Relaxed surfaces of Zr13C18Nb6O2 (R-3m)

Miller indices refer to the conventional cell with roughly a = 3.3 Å, c = 155.6 Å. A slab's termination, or an adsorbate's site, needn't be the most stable one. Unless it was free, the lattice is the bulk crystal's, which may come from another functional.

A (0001) slab (18 C, 6 Nb, 2 O and 13 Zr atoms), relaxed in r2SCAN:
39
Lattice="3.277 0 0 -1.6385 2.838 0 0 0 64.9935" pbc="T T F"
O 0 0 7.472
Zr 0 1.892 8.397
C 1.639 0.946 9.799
Zr 0 0 11.175
C 0 1.892 12.548
Nb 1.639 0.946 13.815
C 0 0 15.078
Zr 0 1.892 16.456
C 1.639 0.946 17.828
Zr 0 0 19.188
C 0 1.892 20.577
Nb 1.639 0.946 21.839
C 0 0 23.096
Zr 0 1.892 24.487
C 1.639 0.946 25.848
Zr 0 0 27.213
C 0 1.892 28.6
Nb 1.639 0.946 29.859
C 0 0 31.116
Zr 0 1.892 32.497
C 1.639 0.946 33.877
Nb 0 0 35.135
C 0 1.892 36.393
Zr 1.639 0.946 37.781
C 0 0 39.146
Zr 0 1.892 40.506
C 1.639 0.946 41.897
Nb 0 0 43.155
C 0 1.892 44.416
Zr 1.639 0.946 45.806
C 0 0 47.166
Zr 0 1.892 48.538
C 1.639 0.946 49.916
Nb 0 0 51.178
C 0 1.892 52.445
Zr 1.639 0.946 53.819
C 0 0 55.194
Zr 0 1.892 56.596
O 1.639 0.946 57.521

A (0001) slab with F added as an adsorbate (72 C, 1 F, 24 Nb, 8 O and 52 Zr atoms), relaxed in r2SCAN with the first 80 atoms held:
157
Lattice="6.554 0 0 -3.277 5.6759 0 0 0 64.9935" pbc="T T F"
O 0 0 6.222
O 3.277 0 6.222
O -1.639 2.838 6.222
O 1.639 2.838 6.222
Zr 0 1.892 7.147
Zr 3.277 1.892 7.147
Zr -1.639 4.73 7.147
Zr 1.639 4.73 7.147
C 1.639 0.946 8.549
C 4.916 0.946 8.549
C 0 3.784 8.549
C 3.277 3.784 8.549
Zr 0 0 9.925
Zr 3.277 0 9.925
Zr -1.639 2.838 9.925
Zr 1.639 2.838 9.925
C 0 1.892 11.298
C 3.277 1.892 11.298
C -1.639 4.73 11.298
C 1.639 4.73 11.298
Nb 1.639 0.946 12.565
Nb 4.916 0.946 12.565
Nb 0 3.784 12.565
Nb 3.277 3.784 12.565
C 0 0 13.828
C 3.277 0 13.828
C -1.639 2.838 13.828
C 1.639 2.838 13.828
Zr 0 1.892 15.206
Zr 3.277 1.892 15.206
Zr -1.639 4.73 15.206
Zr 1.639 4.73 15.206
C 1.639 0.946 16.578
C 4.916 0.946 16.578
C 0 3.784 16.578
C 3.277 3.784 16.578
Zr 0 0 17.938
Zr 3.277 0 17.938
Zr -1.639 2.838 17.938
Zr 1.639 2.838 17.938
C 0 1.892 19.327
C 3.277 1.892 19.327
C -1.639 4.73 19.327
C 1.639 4.73 19.327
Nb 1.639 0.946 20.589
Nb 4.916 0.946 20.589
Nb 0 3.784 20.589
Nb 3.277 3.784 20.589
C 0 0 21.846
C 3.277 0 21.846
C -1.639 2.838 21.846
C 1.639 2.838 21.846
Zr 0 1.892 23.237
Zr 3.277 1.892 23.237
Zr -1.639 4.73 23.237
Zr 1.639 4.73 23.237
C 1.639 0.946 24.598
C 4.916 0.946 24.598
C 0 3.784 24.598
C 3.277 3.784 24.598
Zr 0 0 25.963
Zr 3.277 0 25.963
Zr -1.639 2.838 25.963
Zr 1.639 2.838 25.963
C 0 1.892 27.35
C 3.277 1.892 27.35
C -1.639 4.73 27.35
C 1.639 4.73 27.35
Nb 1.639 0.946 28.609
Nb 4.916 0.946 28.609
Nb 0 3.784 28.609
Nb 3.277 3.784 28.609
C 0 0 29.866
C 3.277 0 29.866
C -1.639 2.838 29.866
C 1.639 2.838 29.866
Zr 0 1.892 31.247
Zr 3.277 1.892 31.247
Zr -1.639 4.73 31.247
Zr 1.639 4.73 31.247
C 1.639 0.946 32.627
C 4.916 0.946 32.627
C 0 3.784 32.627
C 3.277 3.784 32.627
Nb 0 0 33.884
Nb 3.277 0 33.884
Nb -1.638 2.838 33.884
Nb 1.638 2.838 33.884
C 0 1.892 35.143
C 3.277 1.892 35.144
C -1.639 4.73 35.144
C 1.639 4.73 35.144
Zr 1.639 0.946 36.53
Zr 4.916 0.946 36.53
Zr 0 3.784 36.53
Zr 3.277 3.784 36.53
C 0 0 37.893
C 3.277 0 37.893
C -1.638 2.838 37.893
C 1.638 2.838 37.893
Zr 0 1.892 39.258
Zr 3.277 1.892 39.258
Zr -1.639 4.73 39.258
Zr 1.639 4.73 39.258
C 1.639 0.946 40.642
C 4.915 0.946 40.642
C 0 3.784 40.642
C 3.277 3.784 40.642
Nb 0 0 41.905
Nb 3.277 0 41.904
Nb -1.638 2.838 41.905
Nb 1.638 2.838 41.905
C 0 1.892 43.159
C 3.277 1.892 43.159
C -1.639 4.73 43.159
C 1.639 4.73 43.159
Zr 1.639 0.946 44.545
Zr 4.915 0.946 44.545
Zr 0 3.784 44.545
Zr 3.277 3.784 44.545
C 0 0 45.911
C 3.277 0 45.911
C -1.639 2.838 45.911
C 1.639 2.838 45.911
Zr 0 1.892 47.268
Zr 3.277 1.892 47.268
Zr -1.638 4.73 47.268
Zr 1.638 4.73 47.268
C 1.638 0.946 48.662
C 4.916 0.946 48.662
C 0 3.783 48.662
C 3.277 3.784 48.66
Nb 0 0 49.917
Nb 3.277 0 49.923
Nb -1.638 2.838 49.917
Nb 1.638 2.838 49.917
C 0 1.892 51.182
C 3.277 1.894 51.179
C -1.64 4.729 51.179
C 1.64 4.729 51.179
Zr 1.628 0.952 52.605
Zr 4.926 0.952 52.605
Zr 0 3.771 52.605
Zr 3.277 3.784 52.586
C 3.277 0 53.867
C 1.642 2.84 53.922
C 4.912 2.84 53.922
C 3.277 5.672 53.922
Zr 3.277 1.903 55.311
Zr -1.648 4.724 55.311
Zr 1.648 4.724 55.311
Zr 0 1.892 55.818
O 1.756 0.878 56.229
O 4.798 0.878 56.229
O 3.277 3.784 56.223
O 0 3.919 56.229
F 0 1.892 57.741

A (0001) slab (72 C, 24 Nb, 8 O and 52 Zr atoms), relaxed in r2SCAN with the first 80 atoms held:
156
Lattice="6.554 0 0 -3.277 5.6759 0 0 0 64.9935" pbc="T T F"
O 0 0 6.222
O 3.277 0 6.222
O -1.639 2.838 6.222
O 1.639 2.838 6.222
Zr 0 1.892 7.147
Zr 3.277 1.892 7.147
Zr -1.639 4.73 7.147
Zr 1.639 4.73 7.147
C 1.639 0.946 8.549
C 4.916 0.946 8.549
C 0 3.784 8.549
C 3.277 3.784 8.549
Zr 0 0 9.925
Zr 3.277 0 9.925
Zr -1.639 2.838 9.925
Zr 1.639 2.838 9.925
C 0 1.892 11.298
C 3.277 1.892 11.298
C -1.639 4.73 11.298
C 1.639 4.73 11.298
Nb 1.639 0.946 12.565
Nb 4.916 0.946 12.565
Nb 0 3.784 12.565
Nb 3.277 3.784 12.565
C 0 0 13.828
C 3.277 0 13.828
C -1.639 2.838 13.828
C 1.639 2.838 13.828
Zr 0 1.892 15.206
Zr 3.277 1.892 15.206
Zr -1.639 4.73 15.206
Zr 1.639 4.73 15.206
C 1.639 0.946 16.578
C 4.916 0.946 16.578
C 0 3.784 16.578
C 3.277 3.784 16.578
Zr 0 0 17.938
Zr 3.277 0 17.938
Zr -1.639 2.838 17.938
Zr 1.639 2.838 17.938
C 0 1.892 19.327
C 3.277 1.892 19.327
C -1.639 4.73 19.327
C 1.639 4.73 19.327
Nb 1.639 0.946 20.589
Nb 4.916 0.946 20.589
Nb 0 3.784 20.589
Nb 3.277 3.784 20.589
C 0 0 21.846
C 3.277 0 21.846
C -1.639 2.838 21.846
C 1.639 2.838 21.846
Zr 0 1.892 23.237
Zr 3.277 1.892 23.237
Zr -1.639 4.73 23.237
Zr 1.639 4.73 23.237
C 1.639 0.946 24.598
C 4.916 0.946 24.598
C 0 3.784 24.598
C 3.277 3.784 24.598
Zr 0 0 25.963
Zr 3.277 0 25.963
Zr -1.639 2.838 25.963
Zr 1.639 2.838 25.963
C 0 1.892 27.35
C 3.277 1.892 27.35
C -1.639 4.73 27.35
C 1.639 4.73 27.35
Nb 1.639 0.946 28.609
Nb 4.916 0.946 28.609
Nb 0 3.784 28.609
Nb 3.277 3.784 28.609
C 0 0 29.866
C 3.277 0 29.866
C -1.639 2.838 29.866
C 1.639 2.838 29.866
Zr 0 1.892 31.247
Zr 3.277 1.892 31.247
Zr -1.639 4.73 31.247
Zr 1.639 4.73 31.247
C 1.638 0.946 32.629
C 4.916 0.946 32.629
C 0 3.784 32.629
C 3.277 3.784 32.629
Nb 0 0 33.888
Nb 3.277 0 33.888
Nb -1.639 2.838 33.888
Nb 1.639 2.838 33.888
C 0 1.892 35.151
C 3.277 1.892 35.151
C -1.638 4.73 35.151
C 1.638 4.73 35.151
Zr 1.638 0.946 36.536
Zr 4.916 0.946 36.536
Zr 0 3.784 36.536
Zr 3.277 3.784 36.536
C 0 0 37.906
C 3.277 0 37.906
C -1.639 2.838 37.906
C 1.639 2.838 37.906
Zr 0 1.892 39.269
Zr 3.277 1.892 39.269
Zr -1.638 4.73 39.269
Zr 1.638 4.73 39.269
C 1.638 0.946 40.657
C 4.916 0.946 40.657
C 0 3.784 40.657
C 3.277 3.784 40.657
Nb 0 0 41.926
Nb 3.277 0 41.926
Nb -1.639 2.838 41.926
Nb 1.639 2.838 41.926
C 0 1.892 43.176
C 3.277 1.892 43.176
C -1.638 4.73 43.176
C 1.638 4.73 43.176
Zr 1.638 0.946 44.57
Zr 4.916 0.946 44.57
Zr 0 3.784 44.57
Zr 3.277 3.784 44.57
C 0 0 45.931
C 3.277 0 45.93
C -1.639 2.838 45.931
C 1.639 2.838 45.931
Zr 0 1.892 47.293
Zr 3.277 1.892 47.293
Zr -1.638 4.73 47.293
Zr 1.638 4.73 47.293
C 1.638 0.946 48.682
C 4.916 0.946 48.682
C 0 3.784 48.682
C 3.277 3.784 48.682
Nb 0 0 49.935
Nb 3.277 0 49.936
Nb -1.639 2.838 49.935
Nb 1.639 2.838 49.935
C 0 1.892 51.207
C 3.277 1.892 51.207
C -1.638 4.73 51.207
C 1.638 4.73 51.207
Zr 1.638 0.946 52.58
Zr 4.916 0.946 52.58
Zr 0 3.784 52.58
Zr 3.277 3.784 52.581
C 3.277 0 53.957
C -1.639 2.838 53.955
C 1.639 2.838 53.955
C -3.277 5.675 53.955
Zr 0 1.892 55.361
Zr 3.277 1.892 55.356
Zr -1.639 4.73 55.356
Zr 1.639 4.73 55.356
O 1.636 0.947 56.282
O 4.918 0.947 56.282
O 0 3.782 56.282
O 3.277 3.784 56.282
